Relaxed structures: P6/mmm ThIr5(0001) on F-43m AlSb(111)A

3 cells of ThIr5(0001) on 4 of AlSb(111)A, with [01-10] along [10-1]; the film is strained by −4.7% and −4.7% in the plane and +3.5% along its normal. The learned potential PET-MAD placed the film on the substrate, for up to three pairs of terminations. DFT then relaxed up to 6 Å on each side of the interface, with the rest of the substrate held and the rest of the film rigid, and the same atoms of each slab alone.

The interface (28 Al, 45 Ir, 28 Sb and 9 Th atoms), relaxed in r2SCAN+rVV10:
110
Lattice="8.7189 0 0 -4.3594 7.5508 0 0 0 50.4" pbc="T T F"
Al 0.002 5.039 7.115
Sb 4.36 2.517 7.851
Sb 0.002 2.628 8.226
Sb -2.088 6.24 8.229
Sb 2.092 6.245 8.225
Al 0.003 0.008 8.784
Al 4.361 0.185 9.106
Al 2.34 3.688 9.101
Al 6.38 3.685 9.101
Sb 0.001 0 11.558
Sb 4.36 0.008 11.755
Sb 2.188 3.77 11.752
Sb 6.532 3.77 11.751
Al 2.18 1.258 12.578
Al 6.539 1.258 12.578
Al 0 5.034 12.578
Al 4.359 5.034 12.578
Sb 2.18 1.258 15.247
Sb 6.539 1.258 15.247
Sb 0 5.034 15.247
Sb 4.359 5.034 15.247
Al 0 2.517 16.137
Al 4.359 2.517 16.137
Al -2.18 6.292 16.137
Al 2.18 6.292 16.137
Sb 0 2.517 18.807
Sb 4.359 2.517 18.807
Sb -2.18 6.292 18.807
Sb 2.18 6.292 18.807
Al 0 0 19.697
Al 4.359 0 19.697
Al -2.18 3.775 19.697
Al 2.18 3.775 19.697
Sb 0 0 22.366
Sb 4.359 0 22.366
Sb -2.18 3.775 22.366
Sb 2.18 3.775 22.366
Al 2.18 1.258 23.256
Al 6.539 1.258 23.256
Al 0 5.034 23.256
Al 4.359 5.034 23.256
Sb 2.133 1.242 25.904
Sb 6.53 1.202 25.932
Sb 4.424 5.117 25.907
Sb -0.012 5.081 26.003
Al 4.344 2.559 26.547
Al -0.043 2.53 26.751
Al 2.22 6.254 26.923
Al -2.161 6.34 27.033
Sb 3.998 2.658 29.146
Sb -0.375 2.388 29.41
Sb 3.091 5.511 29.468
Sb -1.344 7.302 29.513
Ir 6.078 2.504 30.647
Al -2.524 4.919 30.848
Al 1.861 2.619 30.934
Al 1.701 7.394 30.914
Ir 7.975 1.094 31.821
Ir -0.395 3.627 31.849
Ir 1.803 5.05 31.826
Ir -0.548 6.177 31.779
Ir 4.262 6.18 31.777
Ir 1.811 0.347 31.878
Ir 4.018 3.627 31.903
Ir 4.35 1.144 32.035
Ir 0.24 0.068 34.011
Ir 0.267 4.928 34.022
Ir 3.299 5.067 34.017
Ir -1.035 2.453 34.07
Ir 4.79 2.549 34.121
Ir -1.141 7.451 34.059
Th 1.871 2.49 34.305
Th -2.574 5.028 34.285
Th 1.744 7.52 34.29
Ir 1.815 4.902 36.221
Ir 3.91 1.299 36.281
Ir 6.19 2.382 36.302
Ir 3.891 6.346 36.314
Ir -2.551 7.425 36.308
Ir -0.249 1.307 36.369
Ir -0.475 3.832 36.357
Ir 4.114 3.838 36.368
Ir -0.26 6.337 36.351
Th 1.809 2.506 38.323
Th -2.55 5.023 38.323
Th 1.809 7.54 38.323
Ir -1.097 2.513 38.623
Ir 4.711 2.509 38.623
Ir 0.351 5.026 38.623
Ir 3.263 5.03 38.623
Ir -4.008 7.543 38.623
Ir -1.097 7.547 38.623
Ir 0.114 1.53 40.79
Ir 3.514 1.527 40.792
Ir 6.171 1.953 40.789
Ir -0.845 4.044 40.792
Ir 4.474 4.046 40.79
Ir 1.812 4.47 40.789
Ir 0.114 6.563 40.79
Ir 3.514 6.561 40.792
Ir -2.548 6.987 40.789
Ir -1.097 2.506 42.975
Ir 4.721 2.511 42.975
Ir 0.362 5.028 42.975
Ir 3.262 5.022 42.975
Ir -3.998 7.545 42.975
Ir -1.098 7.539 42.975
Th 1.815 2.506 43.321
Th -2.545 5.023 43.321
Th 1.815 7.54 43.321

The strained slab of P6/mmm ThIr5(0001) alone (45 Ir and 9 Th atoms), relaxed in r2SCAN+rVV10:
54
Lattice="8.7189 0 0 -4.3594 7.5508 0 0 0 25.6" pbc="T T F"
Ir 1.692 0.26 7.093
Ir 4.352 0.665 7.088
Ir 7.732 0.654 7.093
Ir 6.051 2.777 7.093
Ir -0.007 3.182 7.088
Ir 3.373 3.171 7.093
Ir 1.692 5.294 7.093
Ir -0.987 5.688 7.093
Ir 4.352 5.699 7.088
Ir -1.202 2.221 9.22
Ir 4.589 2.179 9.22
Ir 0.23 4.696 9.22
Ir 3.158 4.738 9.22
Ir -4.13 7.213 9.22
Ir -1.202 7.255 9.22
Th 1.686 2.204 9.493
Th -2.673 4.721 9.493
Th 1.686 7.238 9.493
Ir -0.369 1.007 11.492
Ir 3.76 1.007 11.482
Ir 6.055 2.065 11.494
Ir -0.599 3.524 11.482
Ir 3.99 3.524 11.492
Ir 1.695 4.582 11.494
Ir -0.369 6.041 11.492
Ir 3.76 6.041 11.482
Ir -2.664 7.099 11.494
Th 1.689 2.2 13.501
Th -2.67 4.717 13.501
Th 1.689 7.234 13.501
Ir -1.217 2.207 13.8
Ir 4.59 2.203 13.801
Ir 0.231 4.72 13.801
Ir 3.142 4.724 13.8
Ir -4.128 7.237 13.801
Ir -1.217 7.241 13.8
Ir -0.006 1.223 15.968
Ir 3.394 1.221 15.97
Ir 6.051 1.647 15.966
Ir -0.966 3.738 15.97
Ir 4.353 3.74 15.968
Ir 1.691 4.164 15.966
Ir -0.006 6.257 15.968
Ir 3.394 6.255 15.97
Ir -2.668 6.681 15.966
Ir -1.218 2.2 18.153
Ir 4.601 2.205 18.153
Ir 0.241 4.722 18.153
Ir 3.142 4.716 18.153
Ir -4.118 7.239 18.153
Ir -1.218 7.233 18.153
Th 1.694 2.2 18.499
Th -2.665 4.716 18.499
Th 1.694 7.233 18.499

The interface (28 Al, 45 Ir, 28 Sb and 9 Th atoms), relaxed in r2SCAN+rVV10:
110
Lattice="8.7189 0 0 -4.3594 7.5508 0 0 0 50.4" pbc="T T F"
Sb 4.359 2.458 6.991
Sb -2.126 6.327 6.996
Sb 2.126 6.329 6.999
Al 4.357 0.007 8.159
Al 2.756 4.11 8.23
Al 5.966 4.109 8.233
Al 4.362 6.901 8.232
Sb 0.003 0.021 10.821
Sb 4.361 0.006 10.839
Sb -2.167 3.775 10.822
Sb 2.175 3.778 10.822
Al 2.193 1.262 11.709
Al 6.529 1.259 11.708
Al 4.364 5.043 11.719
Al 0.002 5.053 11.708
Sb 2.18 1.258 14.388
Sb 6.539 1.258 14.388
Sb 0 5.034 14.388
Sb 4.359 5.034 14.388
Al 0 2.517 15.277
Al 4.359 2.517 15.277
Al -2.18 6.292 15.277
Al 2.18 6.292 15.277
Sb 0 2.517 17.947
Sb 4.359 2.517 17.947
Sb -2.18 6.292 17.947
Sb 2.18 6.292 17.947
Al 0 0 18.837
Al 4.359 0 18.837
Al -2.18 3.775 18.837
Al 2.18 3.775 18.837
Sb 0 0 21.506
Sb 4.359 0 21.506
Sb -2.18 3.775 21.506
Sb 2.18 3.775 21.506
Al 2.18 1.258 22.396
Al 6.539 1.258 22.396
Al 0 5.034 22.396
Al 4.359 5.034 22.396
Sb 2.18 1.258 25.066
Sb 6.539 1.258 25.066
Sb 0 5.034 25.066
Sb 4.359 5.034 25.066
Al -0.012 2.515 25.937
Al -2.176 6.313 25.943
Al 4.367 2.54 26.006
Al 2.167 6.253 25.979
Al 2.666 5.361 28.358
Sb -0.284 2.485 28.629
Sb 4.369 3.267 28.646
Sb -1.725 6.63 28.559
Sb 6.973 0.2 29.682
Al -2.118 4.294 29.906
Al 4.129 0.938 30.007
Al 1.134 0.593 30.22
Sb 1.147 4.572 30.476
Ir 5.481 0.141 31.982
Ir -1.582 2.988 32.041
Ir 3.9 2.972 31.998
Ir 5.497 5.117 32.049
Ir -0.651 5.571 32.03
Ir 2.815 0.492 32.065
Ir 8.167 0.497 32.053
Ir 1.153 2.537 32.052
Ir 2.953 5.538 32.078
Ir -0.288 1.987 34.225
Ir 2.681 2.079 34.215
Ir -1.738 4.51 34.212
Ir 3.983 4.457 34.233
Ir -0.189 7.043 34.205
Ir 2.535 7 34.235
Th 5.555 2.022 34.535
Th 1.122 4.506 34.612
Th -3.207 7.037 34.641
Ir 5.51 4.453 36.446
Ir 3.417 0.79 36.455
Ir 7.621 0.786 36.483
Ir 1.159 1.929 36.494
Ir 3.265 3.302 36.546
Ir -1.103 5.829 36.492
Ir 3.396 5.815 36.518
Ir 1.153 6.963 36.549
Ir -0.971 3.299 36.562
Th 5.512 2.004 38.515
Th 1.153 4.521 38.515
Th -3.207 7.038 38.515
Ir -0.305 2.006 38.816
Ir 2.606 2.01 38.815
Ir -1.754 4.527 38.815
Ir 4.054 4.523 38.816
Ir -0.305 7.04 38.816
Ir 2.606 7.044 38.815
Ir 3.817 1.027 40.983
Ir 7.217 1.024 40.985
Ir 1.155 1.451 40.981
Ir -0.543 3.544 40.983
Ir 2.857 3.541 40.985
Ir 5.514 3.968 40.981
Ir -1.502 6.058 40.985
Ir 3.817 6.061 40.983
Ir 1.155 6.485 40.981
Ir -0.295 2.009 43.168
Ir 2.605 2.003 43.168
Ir -1.754 4.52 43.168
Ir 4.064 4.526 43.168
Ir -0.295 7.043 43.168
Ir 2.605 7.037 43.168
Th 5.518 2.003 43.514
Th 1.158 4.52 43.514
Th -3.201 7.037 43.514

The interface (28 Al, 45 Ir, 28 Sb and 9 Th atoms), relaxed in r2SCAN+rVV10:
110
Lattice="8.7189 0 0 -4.3594 7.5508 0 0 0 50.4" pbc="T T F"
Al 0.002 5.039 7.174
Sb 4.36 2.517 7.91
Sb 0.002 2.628 8.285
Sb -2.088 6.24 8.288
Sb 2.092 6.245 8.284
Al 0.003 0.008 8.843
Al 4.361 0.185 9.165
Al 2.34 3.688 9.16
Al 6.38 3.685 9.16
Sb 0.001 0 11.617
Sb 4.36 0.008 11.814
Sb 2.188 3.77 11.811
Sb 6.532 3.77 11.81
Al 2.18 1.258 12.637
Al 6.539 1.258 12.637
Al 0 5.034 12.637
Al 4.359 5.034 12.637
Sb 2.18 1.258 15.306
Sb 6.539 1.258 15.306
Sb 0 5.034 15.306
Sb 4.359 5.034 15.306
Al 0 2.517 16.196
Al 4.359 2.517 16.196
Al -2.18 6.292 16.196
Al 2.18 6.292 16.196
Sb 0 2.517 18.866
Sb 4.359 2.517 18.866
Sb -2.18 6.292 18.866
Sb 2.18 6.292 18.866
Al 0 0 19.756
Al 4.359 0 19.756
Al -2.18 3.775 19.756
Al 2.18 3.775 19.756
Sb 0 0 22.425
Sb 4.359 0 22.425
Sb -2.18 3.775 22.425
Sb 2.18 3.775 22.425
Al 2.18 1.258 23.315
Al 6.539 1.258 23.315
Al 0 5.034 23.315
Al 4.359 5.034 23.315
Sb 2.107 1.221 25.973
Sb 6.611 1.214 25.97
Sb 4.354 5.108 25.973
Sb -0.009 5.035 26.06
Al 4.359 2.512 26.44
Al -0.005 2.532 27.002
Al -2.177 6.287 27.004
Al 2.162 6.282 27
Sb 4.375 2.496 28.998
Sb 0.007 2.172 29.73
Sb 2.467 6.437 29.73
Sb -2.482 6.455 29.727
Al 4.363 0.091 30.066
Al 2.296 3.695 30.064
Al 6.452 3.708 30.065
Ir 5.867 0 32.036
Ir 1.453 2.481 32.045
Ir 7.28 2.453 32.036
Ir -2.905 5.034 32.048
Ir 2.926 5.032 32.046
Ir -1.467 7.53 32.047
Th -4.345 7.53 32.321
Th 4.369 2.498 32.406
Th 0.01 5.016 32.4
Ir 4.362 0.222 34.331
Ir 1.957 1.113 34.339
Ir 6.755 1.122 34.321
Ir 2.376 3.649 34.317
Ir 6.338 3.643 34.33
Ir 4.364 5.28 34.34
Ir 0.003 2.756 34.412
Ir -1.959 6.153 34.41
Ir 1.963 6.152 34.412
Th 4.362 2.503 36.518
Ir 5.822 -0.001 36.574
Ir 1.468 2.504 36.579
Ir 7.263 2.491 36.575
Th 0.002 5.021 36.633
Ir 2.917 5.007 36.578
Ir 5.812 5.001 36.577
Th -4.344 7.529 36.608
Ir -1.435 7.548 36.578
Ir 4.361 0.291 38.829
Ir 1.917 1.093 38.824
Ir 6.803 1.094 38.826
Ir 0.002 2.808 38.829
Ir 2.444 3.611 38.826
Ir 6.277 3.61 38.824
Ir 4.361 5.325 38.829
Ir -1.916 6.128 38.826
Ir 1.917 6.127 38.824
Th 4.362 2.502 40.853
Th 0.003 5.018 40.853
Th 4.362 7.535 40.853
Ir 1.456 2.503 41.115
Ir 7.263 2.505 41.115
Ir 2.904 5.022 41.115
Ir 5.815 5.02 41.115
Ir -1.456 7.539 41.115
Ir 1.456 7.536 41.115
Ir 2.656 1.516 43.245
Ir 6.071 1.516 43.24
Ir 0.004 1.951 43.24
Ir -1.703 4.033 43.245
Ir 1.711 4.033 43.24
Ir 4.363 4.468 43.24
Ir 2.656 6.55 43.245
Ir -2.648 6.55 43.24
Ir 0.004 6.985 43.24

The strained slab of P6/mmm ThIr5(0001) alone (45 Ir and 9 Th atoms), relaxed in r2SCAN+rVV10:
54
Lattice="8.7189 0 0 -4.3594 7.5508 0 0 0 25.6" pbc="T T F"
Th 4.363 2.504 7.035
Th 0.004 5.021 7.035
Th 4.364 7.538 7.035
Ir 1.464 2.504 7.407
Ir 7.272 2.498 7.407
Ir -2.895 5.021 7.407
Ir 2.913 5.015 7.407
Ir -1.447 7.532 7.407
Ir 1.464 7.538 7.407
Ir 4.379 0.481 9.579
Ir 1.764 0.987 9.579
Ir 6.986 0.99 9.58
Ir 0.019 2.998 9.579
Ir 2.627 3.507 9.58
Ir 6.124 3.503 9.579
Ir 4.379 5.515 9.579
Ir -1.733 6.024 9.58
Ir 1.764 6.02 9.579
Ir -1.44 2.502 11.792
Ir 1.462 2.501 11.792
Ir -2.897 5.018 11.792
Ir 2.919 5.019 11.792
Ir -1.44 7.536 11.792
Ir 1.462 7.535 11.792
Th 4.374 2.498 11.959
Th 0.015 5.015 11.959
Th -4.344 7.532 11.959
Ir 4.366 0.292 14.073
Ir 1.922 1.094 14.068
Ir 6.808 1.094 14.07
Ir 0.006 2.809 14.073
Ir 2.448 3.611 14.07
Ir 6.281 3.611 14.068
Ir 4.366 5.326 14.073
Ir -1.911 6.128 14.07
Ir 1.922 6.128 14.068
Th 4.367 2.502 16.097
Th 0.008 5.019 16.097
Th 4.367 7.536 16.097
Ir 1.461 2.503 16.359
Ir 7.268 2.505 16.36
Ir -2.899 5.02 16.359
Ir 2.908 5.022 16.36
Ir -1.451 7.539 16.36
Ir 1.461 7.537 16.359
Ir 2.661 1.516 18.489
Ir 6.075 1.517 18.484
Ir 0.008 1.951 18.485
Ir -1.699 4.033 18.489
Ir 1.716 4.034 18.484
Ir 4.368 4.468 18.485
Ir -2.644 6.551 18.484
Ir 2.661 6.55 18.489
Ir 0.008 6.985 18.485
